Relaxed point defects in SnGeTe2 (Pm)

Each is one defect in a periodic cell, named by the atoms that it adds and removes. Nearby atoms may have rearranged, and its site needn't be the most stable one. Unless it was free, the lattice is the bulk crystal's, which may come from another functional.

One interstitial H atom (Ge12HSn12Te24, charge +1), loosely relaxed in r2SCAN+rVV10:
49
Lattice="4.7616 -8.6398 -6.2133 4.7616 8.6398 -6.2133 3.9105 0 12.4682" pbc="T T T"
Te 9.554 0.104 -9.474
Te 7.138 -2.082 -6.456
Te 7.105 2.246 -6.458
Sn 4.883 -4.318 -6.29
Sn 9.269 0.074 -6.284
Sn 4.807 0.013 -6.219
Sn 4.77 4.365 -6.19
Te 4.874 -4.315 -3.236
Te 4.776 0.114 -3.212
Te 9.105 0.134 -3.219
Te 4.709 4.491 -3.192
Ge 6.807 -6.579 -3.067
Ge 2.422 1.946 -3.056
Ge 6.817 -2.368 -3.013
Ge 6.674 2.141 -2.988
Ge 6.614 6.531 -3.001
Ge 10.614 2.204 -2.688
Te 6.908 -6.454 -0.291
Te 2.416 2.172 -0.254
Te 2.396 -2.13 -0.207
Te 6.875 -2.136 -0.235
Te 11.322 -2.09 -0.238
Te 6.83 2.239 -0.201
Te 11.313 2.226 -0.15
Te 6.812 6.569 -0.192
Sn 4.538 -4.339 -0.113
Sn 9.026 -4.332 0.026
Sn 4.545 -0.023 -0.001
Sn 8.948 0 0.027
Sn 4.503 4.332 0.011
Sn 8.937 4.401 0.031
H 7.153 -6.461 2.648
Te 4.496 -4.203 3.006
Te 9.004 -4.193 3.045
Te 4.568 0.043 2.994
Te 8.907 0.14 3.041
Te 4.493 4.442 3.029
Te 8.924 4.447 3.042
Ge 10.942 -2.244 3.235
Ge 6.503 2.01 3.214
Ge 6.485 6.373 3.204
Ge 6.616 -2.243 3.26
Ge 10.826 2.178 3.259
Te 6.628 -2.136 6.041
Te 6.579 2.203 6.019
Sn 4.272 -0.02 6.165
Te 4.35 0.002 9.203
Ge 6.17 -2.201 9.433
Sn 3.98 -0.02 12.363

One interstitial H atom (Ge12HSn12Te24, charge -1), loosely relaxed in r2SCAN+rVV10:
49
Lattice="4.7616 -8.6398 -6.2133 4.7616 8.6398 -6.2133 3.9105 0 12.4682" pbc="T T T"
Te 9.55 -0.001 -9.42
Ge 7.165 2.009 -9.266
Te 7.088 -2.103 -6.45
Te 7.159 2.18 -6.446
Sn 4.792 -4.303 -6.219
Sn 9.28 -0.018 -6.194
Sn 4.787 4.278 -6.214
Te 8.903 -4.329 -3.254
Te 4.842 4.38 -3.251
Te 4.792 -4.121 -3.204
Te 9.229 0.147 -3.193
Te 4.827 0.168 -3.219
Ge 6.845 -6.691 -3.015
Ge 2.583 -2.235 -3.021
Ge 6.696 -2.088 -3.007
Ge 6.781 6.376 -3.011
Ge 6.88 2.075 -2.95
Te 6.832 -6.469 -0.22
Te 11.331 -2.162 -0.187
Te 2.373 -2.145 -0.204
Te 6.805 -2.064 -0.213
Te 2.301 2.203 -0.234
Te 11.33 2.183 -0.207
Te 6.821 6.471 -0.191
Te 6.859 2.21 -0.12
Sn 4.475 4.306 -0.076
Sn 4.528 -4.337 -0.017
Sn 8.931 -4.295 -0.002
Sn 0.026 -0.042 -0.029
Sn 9.025 -0.001 -0.035
Sn 9.041 4.308 -0.043
Sn 4.477 0.038 0.068
Te 9.408 4.436 2.895
Te 4.527 -4.22 2.984
Te 8.893 -4.176 3.025
Te 4.388 0.106 3.048
Te 9.024 0.115 3.012
Ge 6.466 -6.605 3.204
Ge 6.481 -2.264 3.202
Ge 10.887 -2.145 3.221
Ge 6.221 2.393 3.34
Ge 6.613 5.728 3.339
H 6.858 4.155 3.929
Te 6.57 -2.103 5.982
Te 6.438 2.187 6.147
Sn 8.7 0.045 6.216
Sn 4.194 -0.053 6.275
Te 4.171 0.123 9.281
Ge 6.064 2.112 9.42

One interstitial Cl atom (ClGe12Sn12Te24, charge -1), loosely relaxed in r2SCAN+rVV10:
49
Lattice="4.7616 -8.6398 -6.2133 4.7616 8.6398 -6.2133 3.9105 0 12.4682" pbc="T T T"
Te 9.604 0.069 -9.42
Ge 7.226 2.258 -9.272
Te 7.087 -2.041 -6.476
Te 7.125 2.221 -6.464
Sn 9.295 0.045 -6.306
Sn 4.828 -4.275 -6.212
Sn 4.839 0.066 -6.124
Te 9.322 0.178 -3.269
Te 4.84 -4.115 -3.182
Te 8.904 -3.869 -3.151
Te 4.674 0.284 -3.206
Te 4.73 4.448 -3.208
Ge 6.857 -6.651 -3.092
Ge 6.647 2.249 -3.133
Ge 2.569 -2.244 -2.992
Ge 6.755 6.443 -2.978
Ge 6.768 -2.123 -2.885
Te 6.829 2.266 -0.435
Te 6.851 -6.403 -0.237
Te 2.395 -2.093 -0.172
Te 11.28 -2.062 -0.217
Te 11.357 2.219 -0.17
Te 6.785 -2.026 -0.062
Sn 8.99 0.071 -0.131
Te 2.315 2.252 -0.118
Te 6.8 6.501 -0.116
Sn 4.549 -4.298 0.032
Sn 8.988 -4.252 -0.022
Sn 0.07 -0.01 -0.046
Sn 4.435 4.36 0.024
Sn 4.521 0.095 0.072
Sn 9.053 4.335 0.053
Te 9.318 0.17 2.825
Cl 6.687 2.624 2.79
Te 4.55 -4.259 3.033
Te 4.174 -0.068 3.045
Te 9.3 4.52 3.041
Te 8.88 -4.125 3.058
Ge 6.255 6.551 3.147
Ge 6.593 -6.537 3.231
Ge 6.514 -2.382 3.238
Ge 10.916 -2.16 3.155
Ge 6.663 0.741 4.066
Te 6.549 -2.122 6.067
Sn 8.637 4.388 6.207
Sn 4.127 -0.023 6.326
Te 6.442 2.315 6.442
Te 4.186 0.14 9.303
Ge 6.181 2.092 9.411

One interstitial Cl atom (ClGe12Sn12Te24, charge +1), loosely relaxed in r2SCAN+rVV10:
49
Lattice="4.7616 -8.6398 -6.2133 4.7616 8.6398 -6.2133 3.9105 0 12.4682" pbc="T T T"
Te 8.864 -0.971 -9.505
Sn 9.257 -0.076 -6.413
Te 7.156 2.131 -6.416
Te 7.016 -2.198 -6.31
Sn 4.821 4.249 -6.286
Sn 4.782 -0.035 -6.188
Sn 4.779 -4.409 -6.099
Cl 5.892 -7.518 -3.456
Te 9.288 -0.003 -3.271
Te 4.786 0.049 -3.161
Te 4.841 4.087 -3.219
Te 4.773 -4.033 -3.052
Ge 6.57 6.219 -3.08
Ge 6.744 2.035 -2.977
Ge 2.246 -2.191 -2.927
Ge 6.722 -2.01 -2.944
Ge 7.003 -5.658 -2.669
Te 11.354 -2.198 -0.317
Te 2.439 2.158 -0.305
Te 6.892 6.461 -0.276
Te 11.307 2.141 -0.19
Te 2.369 -2.149 -0.112
Te 6.87 -2.12 -0.112
Te 6.862 2.137 -0.136
Te 6.859 -6.403 -0.032
Sn 4.513 -0.021 0.023
Sn 9.03 -0.02 -0.021
Sn 4.532 4.253 -0.028
Sn 9 4.272 -0.015
Sn 4.486 -4.331 0.061
Sn 9.009 -4.291 0.12
Te 9.094 4.301 3.03
Te 4.646 4.444 3.028
Te 4.496 -4.265 3.055
Te 4.587 0.038 3.062
Te 8.874 0.081 3.079
Ge 6.426 -6.456 3.191
Te 8.815 -4.523 3.151
Ge 10.896 2.099 3.241
Ge 6.493 6.595 3.17
Ge 6.4 -2.155 3.257
Ge 6.494 2.072 3.266
Ge 10.467 -2.243 3.431
Te 6.586 2.162 6.049
Te 6.576 -2.174 6.124
Sn 4.243 -0.069 6.219
Sn 8.629 8.543 6.306
Te 4.222 -0.018 9.312
Ge 6.15 2.067 9.437

One interstitial Ag atom (AgGe12Sn12Te24, charge +1), relaxed in r2SCAN+rVV10:
49
Lattice="4.7616 -8.6398 -6.2133 4.7616 8.6398 -6.2133 3.9105 0 12.4682" pbc="T T T"
Te 9.55 0.116 -9.4
Ge 7.071 1.977 -9.172
Te 7.199 -2.102 -6.589
Te 7.123 2.184 -6.391
Sn 4.827 -4.255 -6.206
Sn 4.819 -0.043 -6.242
Sn 9.332 0.049 -6.24
Sn 4.815 4.28 -6.234
Ag 8.512 -2.089 -4.024
Te 4.634 -4.24 -3.161
Te 9.255 0.386 -3.16
Te 4.797 4.428 -3.221
Te 4.723 0.087 -3.143
Ge 6.716 -6.511 -3.01
Ge 6.801 2.022 -2.957
Ge 6.778 6.377 -2.98
Ge 6.336 -2.148 -2.772
Te 6.863 -6.414 -0.244
Te 2.359 -2.117 -0.186
Te 11.362 -2.144 -0.244
Te 2.35 2.205 -0.197
Te 6.893 2.164 -0.158
Te 11.369 2.233 -0.163
Te 6.865 6.509 -0.176
Sn 9.026 -4.335 -0.05
Te 6.808 -2.106 -0.085
Sn 4.577 4.225 -0.074
Sn 0.041 -0.011 -0.004
Sn 4.483 0.015 0.034
Sn 9.037 -0.035 -0.016
Sn 9.009 4.311 0.005
Sn 4.479 -4.333 0.055
Te 9.019 -4.287 2.995
Te 4.52 0.048 3.049
Te 4.747 4.134 2.991
Te 4.461 -4.186 3.063
Ge 11.082 -2.41 3.101
Te 9.027 0.021 3.063
Te 8.997 4.375 3.051
Ge 6.669 1.856 3.2
Ge 6.663 6.123 3.166
Ge 6.632 -6.439 3.306
Ge 6.383 -2.18 3.256
Te 6.611 2.158 6.027
Te 6.553 -2.107 6.06
Sn 4.238 0.014 6.253
Te 4.186 0.117 9.28
Ge 6.151 -2.231 9.488
Ge 6.127 2.109 9.46

One interstitial Ag atom (AgGe12Sn12Te24, charge -1), relaxed in r2SCAN+rVV10:
49
Lattice="4.7616 -8.6398 -6.2133 4.7616 8.6398 -6.2133 3.9105 0 12.4682" pbc="T T T"
Ge 7.105 -2.342 -9.252
Te 9.496 0.062 -9.346
Te 7.132 -2.112 -6.454
Te 7.129 2.234 -6.406
Sn 4.868 -4.301 -6.161
Sn 9.309 0.012 -6.227
Sn 4.813 0.086 -6.156
Sn 4.826 4.364 -6.137
Te 9.047 -4.092 -3.162
Te 9.231 0.15 -3.191
Te 4.74 -4.162 -3.138
Te 4.781 0.111 -3.148
Ge 6.796 2.05 -3.09
Te 4.641 4.387 -3.121
Ge 6.763 -6.639 -2.961
Ge 6.692 -2.152 -2.941
Ge 6.711 6.473 -2.914
Ge 2.355 -2.11 -2.794
Te 7.05 2.368 -0.358
Te 6.841 -2.085 -0.169
Te 11.298 -2.109 -0.16
Te 6.823 -6.438 -0.121
Te 11.33 2.231 -0.126
Sn 4.557 -4.287 0.048
Sn 9.016 -4.315 0.037
Te 2.327 -2.12 0.018
Sn 0.08 0.04 0.014
Sn 9.09 0.029 -0.036
Te 2.353 2.193 -0.039
Sn 4.494 4.354 0.023
Sn 9.124 4.48 0.046
Te 6.796 6.529 -0.035
Sn 4.701 0.084 0.291
Ge 6.536 1.176 2.265
Te 9.025 0.081 2.986
Te 4.538 -4.261 3.058
Te 8.918 -4.223 3.102
Te 9.101 4.438 3.065
Ge 6.472 -2.253 3.249
Ge 6.331 6.405 3.208
Ge 6.5 -6.533 3.278
Te 4.104 -0.137 3.273
Ge 10.959 2.131 3.253
Ag 6.639 3.206 3.753
Te 6.637 -2.046 6.012
Sn 4.264 0.065 6.335
Te 6.502 2.197 6.404
Te 4.206 0.111 9.396
Ge 6.186 2.192 9.483

One interstitial Ag atom (AgGe12Sn12Te24, atomic moments summing to 0.5 μB), loosely relaxed in r2SCAN+rVV10:
49
Lattice="4.7616 -8.6398 -6.2133 4.7616 8.6398 -6.2133 3.9105 0 12.4682" pbc="T T T"
Te 9.619 0.04 -9.4
Ge 7.088 2.057 -9.232
Te 7.104 -2.089 -6.437
Te 7.159 2.186 -6.411
Sn 9.294 -0.005 -6.262
Sn 4.802 4.355 -6.262
Sn 4.809 -4.325 -6.223
Sn 4.8 0.005 -6.187
Te 4.777 -4.193 -3.183
Te 4.688 0.171 -3.193
Te 9.195 0.174 -3.188
Te 4.738 4.445 -3.216
Te 8.947 -3.991 -3.143
Ge 6.655 2.151 -3.124
Ge 6.841 -6.644 -2.965
Ge 2.488 -2.206 -3.014
Ge 6.75 6.421 -2.987
Ge 6.653 -2.158 -2.928
Te 6.863 2.231 -0.347
Te 6.872 -6.458 -0.177
Te 2.432 -2.098 -0.219
Te 11.299 -2.102 -0.168
Te 2.351 2.201 -0.189
Te 6.891 6.512 -0.187
Te 6.83 -2.086 -0.124
Te 11.367 2.172 -0.134
Sn 4.536 -4.336 -0.015
Sn 8.993 -4.312 -0.006
Sn 0.068 -0.048 -0.021
Sn 8.968 0.026 -0.016
Sn 4.435 4.344 -0.042
Sn 9.094 4.303 -0.03
Sn 4.533 0.034 0.058
Ag 6.724 3.908 2.093
Te 4.549 -4.287 3.017
Te 8.983 0.091 3.047
Te 8.931 -4.216 3.067
Te 4.426 -0.009 3.063
Te 9.283 4.374 3.057
Ge 6.517 -2.354 3.21
Ge 6.488 -6.564 3.274
Ge 10.912 -2.269 3.255
Ge 6.236 6.592 3.268
Ge 6.589 1.66 3.363
Te 6.598 -2.112 6.023
Te 6.585 2.205 6.05
Sn 4.25 -0.021 6.297
Te 4.197 0.057 9.293
Ge 6.136 2.045 9.485

One interstitial F atom (FGe12Sn12Te24, charge -1), loosely relaxed in r2SCAN+rVV10:
49
Lattice="4.7616 -8.6398 -6.2133 4.7616 8.6398 -6.2133 3.9105 0 12.4682" pbc="T T T"
Te 9.496 0.125 -9.45
Ge 7.092 -2.291 -9.145
Te 7.114 2.197 -6.399
Te 7.156 -2.138 -6.348
Sn 4.808 -4.336 -6.182
Sn 4.804 -0.079 -6.231
Sn 9.243 0.026 -6.242
Sn 4.786 4.299 -6.134
Te 4.81 -4.254 -3.155
Te 4.799 0.073 -3.234
Te 9.249 0.087 -3.208
Te 4.717 4.469 -3.15
Ge 6.636 6.463 -3.161
Ge 6.859 1.888 -3.121
Te 9.074 -4.257 -3.022
Ge 2.369 -2.224 -2.974
Ge 2.282 2.067 -2.953
Ge 6.737 -6.553 -2.928
Ge 6.801 -2.327 -2.948
Te 6.845 6.704 -0.462
Te 6.859 2.056 -0.377
Te 2.378 -2.118 -0.203
Te 11.338 -2.141 -0.174
Te 2.4 2.208 -0.202
Te 6.842 -6.421 -0.144
Te 6.852 -2.15 -0.12
Te 11.276 2.22 -0.149
Sn 4.515 -0.019 0.018
Sn 9.024 -0.047 0.022
Sn 4.512 -4.326 0.072
Sn 9.012 -4.315 0.095
Sn 4.744 4.33 0.183
Sn 8.7 4.348 0.2
F 6.725 4.461 1.452
Te 4.545 0.059 3.035
Te 8.962 0.148 3.027
Te 4.513 -4.244 3.072
Te 8.99 -4.234 3.117
Ge 6.471 2.02 3.226
Te 9.143 4.461 3.174
Ge 6.469 6.193 3.249
Ge 6.414 -6.537 3.261
Ge 6.49 -2.31 3.264
Ge 10.936 2.094 3.263
Te 6.576 2.178 5.989
Te 6.55 -2.162 6.075
Sn 8.7 -8.571 6.188
Sn 4.263 0.035 6.248
Te 4.228 0.085 9.263

One interstitial Zn atom (Ge12Sn12Te24Zn, charge +2), relaxed in r2SCAN+rVV10:
49
Lattice="4.7616 -8.6398 -6.2133 4.7616 8.6398 -6.2133 3.9105 0 12.4682" pbc="T T T"
Ge 7.217 -2.48 -9.406
Te 9.532 0.149 -9.401
Ge 7.092 1.941 -9.179
Te 7.25 -2.095 -6.512
Te 7.134 2.173 -6.399
Sn 4.824 -0.051 -6.25
Sn 9.386 0.057 -6.282
Sn 4.807 -4.234 -6.232
Sn 4.852 4.266 -6.249
Zn 8.244 -2.182 -3.993
Te 4.589 -4.206 -3.168
Te 9.263 0.174 -3.195
Te 4.81 4.382 -3.221
Te 4.722 0.085 -3.139
Ge 6.728 -6.529 -3.004
Ge 6.857 1.962 -2.977
Ge 6.831 6.332 -2.974
Ge 6.227 -2.131 -2.697
Te 6.858 -6.385 -0.227
Te 2.361 -2.094 -0.206
Te 6.91 2.158 -0.189
Te 11.366 2.239 -0.195
Te 2.346 2.254 -0.178
Te 6.872 6.525 -0.18
Sn 9.034 -4.318 -0.1
Te 6.796 -2.092 -0.066
Te 11.388 -2.134 -0.129
Sn 4.634 4.227 -0.125
Sn 0.068 0.015 0.004
Sn 4.469 0.05 0.041
Sn 9.065 -0.039 -0.012
Sn 9.017 4.305 0.009
Sn 4.465 -4.329 0.067
Te 4.773 4.311 2.941
Te 9.013 -4.29 2.97
Te 4.405 -4.182 3.069
Te 9.017 0.006 3.065
Te 4.487 0.088 3.06
Te 8.978 4.399 3.069
Ge 6.708 1.84 3.196
Ge 6.754 6.232 3.242
Ge 6.68 -6.572 3.267
Ge 6.32 -2.166 3.26
Te 6.528 -2.089 6.047
Te 6.627 2.168 5.988
Sn 4.241 0.044 6.256
Te 4.151 0.143 9.286
Ge 6.178 -2.272 9.483
Ge 6.092 2.148 9.494

One interstitial Zn atom (Ge12Sn12Te24Zn), relaxed in r2SCAN+rVV10:
49
Lattice="4.7616 -8.6398 -6.2133 4.7616 8.6398 -6.2133 3.9105 0 12.4682" pbc="T T T"
Te 9.525 -0.019 -9.335
Ge 7.082 1.878 -9.089
Te 7.067 -2.128 -6.308
Te 7.113 2.143 -6.263
Sn 4.786 -4.364 -6.162
Sn 4.752 -0.018 -6.157
Sn 4.737 4.247 -6.173
Sn 4.737 8.571 -6.165
Sn 9.248 -0.036 -6.13
Te 4.736 4.293 -3.156
Te 4.744 -4.265 -3.133
Te 4.701 0.062 -3.11
Te 9.273 0.069 -3.096
Ge 6.628 6.35 -3.132
Ge 6.768 -6.699 -2.919
Ge 6.651 -2.241 -2.917
Ge 6.651 2.065 -2.917
Ge 2.303 2.209 -2.901
Zn 10.821 -2.161 -2.719
Te 6.742 6.438 -0.361
Te 2.312 -2.184 -0.294
Te 6.814 -6.504 -0.139
Te 11.297 -2.175 -0.068
Te 6.782 -2.145 -0.1
Te 2.34 2.178 -0.132
Te 6.788 2.16 -0.089
Sn 4.484 -4.374 0.039
Te 11.275 2.158 0.007
Sn 8.95 4.245 0.003
Sn 8.941 -4.347 0.091
Sn 4.442 -0.065 0.065
Sn 8.975 -0.041 0.075
Sn 4.448 4.318 0.079
Ge 8.214 6.665 2.291
Te 4.418 -4.177 3.06
Te 8.911 -4.176 3.13
Te 8.985 0 3.125
Te 4.393 0.087 3.128
Te 9.104 4.009 3.129
Te 4.404 4.377 3.1
Ge 6.467 -2.335 3.243
Ge 10.85 -2.168 3.336
Ge 6.271 2.147 3.296
Ge 6.373 -6.514 3.407
Te 6.596 -2.167 6.048
Te 6.482 2.166 6.102
Sn 4.202 -0.13 6.326
Ge 6.17 -2.58 9.332
Te 3.999 0.52 9.503

One interstitial Zn atom (Ge12Sn12Te24Zn, charge +1, atomic moments summing to 0.5 μB), relaxed in r2SCAN+rVV10:
49
Lattice="4.7616 -8.6398 -6.2133 4.7616 8.6398 -6.2133 3.9105 0 12.4682" pbc="T T T"
Ge 7.219 -2.446 -9.405
Te 9.536 0.131 -9.395
Ge 7.115 1.963 -9.174
Te 7.246 -2.114 -6.54
Te 7.146 2.176 -6.39
Sn 9.367 0.037 -6.251
Sn 4.852 4.269 -6.258
Sn 4.784 -4.25 -6.22
Sn 4.84 -0.061 -6.248
Zn 8.203 -2.16 -3.994
Te 4.518 -4.282 -3.192
Te 9.28 0.173 -3.16
Te 4.826 4.391 -3.233
Te 4.733 0.109 -3.147
Ge 6.721 -6.543 -3.019
Ge 6.854 1.983 -2.969
Ge 6.843 6.334 -2.959
Ge 6.187 -2.165 -2.682
Te 6.856 -6.384 -0.236
Te 2.364 -2.1 -0.209
Te 6.914 2.159 -0.179
Te 11.384 2.239 -0.235
Te 2.352 2.256 -0.166
Te 6.883 6.517 -0.154
Sn 9.032 -4.323 -0.074
Te 11.394 -2.139 -0.15
Sn 4.627 4.229 -0.124
Te 6.826 -2.064 -0.022
Sn 0.064 0.01 0.005
Sn 4.482 0.042 0.021
Sn 9.068 -0.036 0.019
Sn 9.038 4.301 0.002
Sn 4.48 -4.33 0.059
Te 4.766 4.312 2.935
Te 9.028 -4.287 2.98
Te 4.407 -4.183 3.057
Te 8.998 0.015 3.075
Te 4.484 0.102 3.051
Te 8.976 4.381 3.06
Ge 6.672 -6.57 3.211
Ge 6.327 -2.153 3.234
Ge 6.684 1.88 3.229
Ge 6.75 6.233 3.227
Te 6.533 -2.079 6.039
Te 6.63 2.171 6.03
Sn 4.236 0.038 6.234
Te 4.161 0.147 9.274
Ge 6.173 -2.279 9.477
Ge 6.106 2.151 9.497

One interstitial B atom (BGe12Sn12Te24, charge +3), loosely relaxed in r2SCAN+rVV10:
49
Lattice="4.7616 -8.6398 -6.2133 4.7616 8.6398 -6.2133 3.9105 0 12.4682" pbc="T T T"
Te 9.553 -0.011 -9.354
Ge 7.312 1.806 -9.199
Te 7.214 2.164 -6.457
Te 7.106 -2.108 -6.367
Sn 4.819 -4.352 -6.2
Sn 9.345 -0.084 -6.166
Sn 4.83 0.062 -6.191
Ge 7.051 6.155 -3.29
Te 4.824 4.324 -3.228
Te 4.681 -4.184 -3.125
Te 9.138 -4.243 -3.13
Te 9.247 0.004 -3.084
Te 4.693 0.113 -3.149
Ge 6.768 -6.7 -2.962
Ge 2.675 2.333 -2.97
Ge 2.467 -2.297 -2.912
Ge 6.663 -2.211 -2.935
Ge 6.657 2.13 -2.9
Ge 10.756 -2.189 -2.63
Te 6.846 -6.48 -0.195
Te 6.826 -2.091 -0.166
Te 11.375 2.147 -0.211
Te 2.423 2.254 -0.233
Te 6.834 2.247 -0.112
Sn 9.125 4.248 -0.123
Sn 4.587 -4.39 -0.03
Te 2.409 -2.135 0.028
Te 11.294 -2.12 -0.024
Sn 0.124 -0.02 -0.023
Sn 4.565 0.054 0.033
Sn 4.562 4.425 0.031
Sn 8.94 -4.327 0.112
Sn 8.956 0.04 0.109
Te 7.009 6.504 0.229
B 7.742 6.49 2.426
Te 8.998 4.624 2.941
Te 4.495 -4.27 3.042
Te 8.931 -4.205 3.118
Te 4.434 0.131 3.071
Te 8.967 0.077 3.119
Ge 6.6 -6.791 3.23
Ge 6.576 -2.286 3.287
Ge 10.807 -2.138 3.339
Ge 6.4 2.138 3.272
Te 6.594 -2.101 6.064
Te 6.542 2.232 6.103
Sn 8.751 4.311 6.124
Sn 4.36 0.05 6.17
Te 4.047 -0.198 9.217

One interstitial B atom (BGe12Sn12Te24, charge +1), relaxed in r2SCAN+rVV10:
49
Lattice="4.7616 -8.6398 -6.2133 4.7616 8.6398 -6.2133 3.9105 0 12.4682" pbc="T T T"
Te 9.527 0.023 -9.402
Ge 7.036 1.983 -9.023
Te 7.06 -2.124 -6.369
Sn 4.785 -4.376 -6.166
Sn 9.285 -0.093 -6.162
Te 7.1 2.127 -6.245
Sn 4.731 -0.022 -6.082
Te 4.781 -4.272 -3.135
Te 9.348 -0.133 -3.074
Te 4.665 0.181 -3.094
Te 4.665 4.376 -3.132
Ge 6.619 6.412 -3.127
Te 9.156 -3.964 -3.022
Ge 2.48 -2.378 -2.994
Ge 6.745 -6.658 -2.949
Ge 6.733 -2.296 -2.868
Ge 2.365 2.133 -2.948
Ge 6.569 2.19 -2.861
B 10.46 -2.134 -2.531
Te 11.163 -2.135 -0.34
Te 6.831 6.437 -0.319
Te 6.814 -6.511 -0.189
Te 2.355 -2.201 -0.176
Te 2.342 2.181 -0.17
Te 6.793 -2.149 -0.058
Sn 0.044 -0.066 -0.054
Te 11.32 2.134 -0.116
Sn 4.502 -4.394 0.05
Te 6.732 2.207 -0.045
Sn 9.007 4.213 -0.049
Sn 8.932 -4.376 0.131
Sn 4.465 -0.058 0.073
Sn 8.908 0.017 0.138
Sn 4.444 4.356 0.128
Ge 7.433 6.489 2.533
Te 4.518 -4.32 3.047
Te 9.148 4.306 3.038
Te 8.901 -4.22 3.145
Te 4.511 0.078 3.093
Te 8.913 0.083 3.157
Ge 6.538 -6.672 3.316
Ge 6.459 -2.358 3.281
Ge 10.826 -2.231 3.35
Ge 6.543 1.94 3.25
Te 6.524 -2.175 6.129
Te 6.514 2.158 6.052
Sn 4.242 -0.055 6.237
Sn 8.656 4.263 6.224
Te 4.266 0.142 9.275

One interstitial B atom (BGe12Sn12Te24, charge +2, atomic moments summing to 0.6 μB), relaxed in r2SCAN+rVV10:
49
Lattice="4.7616 -8.6398 -6.2133 4.7616 8.6398 -6.2133 3.9105 0 12.4682" pbc="T T T"
Te 9.526 0.003 -9.354
Ge 7.15 1.877 -9.092
Te 7.039 -2.112 -6.388
Te 7.137 2.131 -6.328
Sn 4.766 -4.377 -6.163
Sn 9.287 -0.107 -6.168
Sn 4.737 0.022 -6.121
Te 4.734 4.322 -3.169
Ge 6.827 6.176 -3.158
Te 4.71 -4.223 -3.099
Te 9.381 -0.187 -3.062
Te 4.637 0.156 -3.103
Ge 6.754 -6.71 -2.958
Te 9.179 -3.999 -3.045
Ge 2.416 2.076 -2.965
Ge 2.487 -2.382 -2.933
Ge 6.7 -2.275 -2.882
Ge 6.58 2.163 -2.864
B 10.465 -2.165 -2.534
Te 11.186 -2.139 -0.35
Te 6.803 -6.492 -0.195
Te 2.33 2.2 -0.186
Te 6.862 6.453 -0.194
Te 6.77 -2.116 -0.106
Te 11.312 2.132 -0.138
Sn 9.039 4.214 -0.072
Sn 4.518 -4.406 0.035
Te 2.339 -2.178 -0.048
Sn 0.055 -0.064 -0.003
Te 6.745 2.232 -0.047
Sn 8.9 -4.348 0.138
Sn 4.466 -0.01 0.075
Sn 8.892 0.021 0.123
Sn 4.438 4.376 0.093
Ge 7.451 6.444 2.547
Te 9.144 4.343 3.016
Te 4.452 -4.285 3.068
Te 8.886 0.094 3.148
Te 4.445 0.164 3.092
Te 8.828 -4.179 3.16
Ge 6.587 -6.767 3.312
Ge 6.478 -2.347 3.315
Ge 10.751 -2.172 3.338
Ge 6.445 2.069 3.297
Te 6.518 -2.138 6.129
Te 6.484 2.196 6.123
Sn 4.258 -0.007 6.212
Sn 8.657 4.278 6.177
Te 4.202 0.103 9.28

One interstitial C atom (CGe12Sn12Te24, charge +2), loosely relaxed in r2SCAN+rVV10:
49
Lattice="4.7616 -8.6398 -6.2133 4.7616 8.6398 -6.2133 3.9105 0 12.4682" pbc="T T T"
Te 9.596 0.06 -9.386
Te 7.011 2.299 -6.409
Te 7.081 -2.101 -6.268
Sn 9.156 0.113 -6.162
Sn 4.995 4.676 -5.926
Te 4.793 -4.287 -3.156
Te 4.718 -0.01 -3.23
Te 9.101 0.153 -3.19
Ge 6.704 -2.247 -3.065
Ge 6.75 1.956 -3.068
Te 4.718 4.402 -3.073
Ge 6.687 6.494 -2.955
Ge 6.719 -6.528 -2.901
Te 2.379 -2.098 -0.292
Te 6.81 2.241 -0.283
Te 6.824 -2.131 -0.197
Sn 8.939 4.354 -0.163
Te 6.82 6.593 -0.184
Sn 4.514 -4.318 -0.062
Te 2.351 2.187 -0.147
Te 11.259 2.196 -0.086
Te 6.797 -6.463 -0.026
Sn 8.96 0.04 -0.013
Sn 4.564 0.055 -0.039
Sn 8.911 -4.293 0.096
Sn 4.478 4.437 0.065
Te 11.24 -2.03 0.276
Ge 6.327 1.905 2.892
Te 4.514 -4.269 3.036
Te 4.439 -0.052 2.991
Te 8.925 -0.014 3.024
Te 9.181 4.124 2.988
Te 4.469 4.254 3.033
Te 8.903 -4.31 3.112
Ge 6.279 -6.556 3.209
Ge 6.48 -2.27 3.193
Ge 10.957 1.898 3.227
Ge 10.818 -2.29 3.303
Ge 6.72 5.797 3.815
C 7.793 4.182 4.674
Te 6.748 2.401 5.559
Te 6.55 -2.097 6
Sn 8.717 0.049 6.173
Sn 4.247 0.058 6.206
Sn 8.661 -8.549 6.252
Sn 8.663 -4.306 6.255
Te 4.196 -0.039 9.266
Ge 6.207 -2.172 9.406
Ge 6.11 2.027 9.522

One interstitial C atom (CGe12Sn12Te24, charge +4), loosely relaxed in r2SCAN+rVV10:
49
Lattice="4.7616 -8.6398 -6.2133 4.7616 8.6398 -6.2133 3.9105 0 12.4682" pbc="T T T"
Te 9.56 0.027 -9.397
Ge 7.23 1.785 -9.193
Te 7.141 -2.211 -6.454
Te 7.205 2.055 -6.443
Sn 4.76 -4.344 -6.174
Sn 9.336 -0.155 -6.172
Sn 4.771 -0.06 -6.221
Te 4.823 4.224 -3.292
Ge 6.783 6.174 -3.28
Te 4.657 -4.231 -3.153
Te 4.718 -0.017 -3.179
Te 9.333 0.118 -3.142
Ge 6.667 -6.528 -3.012
Ge 6.597 -2.171 -2.991
Ge 6.629 2.008 -2.992
Te 6.805 -6.52 -0.24
Te 6.804 -2.168 -0.199
Te 11.378 -2.138 -0.16
Te 6.838 2.12 -0.174
Te 2.349 2.19 -0.217
Te 11.325 2.155 -0.209
Sn 4.498 4.238 -0.153
Sn 9.053 4.16 -0.153
Sn 4.507 -4.43 -0.049
Sn 8.972 -4.367 -0.039
Te 2.319 -2.2 -0.006
Sn 4.49 -0.053 -0.011
Sn 0.13 0.016 0.027
Sn 8.927 -0.075 0.066
Te 6.887 6.3 0.24
C 6.829 5.528 2.363
Te 5.001 4.403 2.819
Te 8.776 4.469 2.911
Te 9.001 -4.287 3.004
Te 4.466 -4.204 3.039
Te 4.502 0.107 3.023
Te 9.038 -0.026 3.093
Ge 6.461 -6.399 3.246
Ge 6.525 1.98 3.173
Ge 10.874 -2.189 3.277
Ge 6.379 -2.117 3.268
Ge 6.728 7.188 3.519
Te 6.505 -2.144 6.097
Te 6.517 2.091 6.084
Sn 8.681 4.175 6.113
Sn 4.212 -0.049 6.203
Te 4.189 0.029 9.274
Ge 6.045 -2.246 9.44
Ge 6.182 2.306 9.465
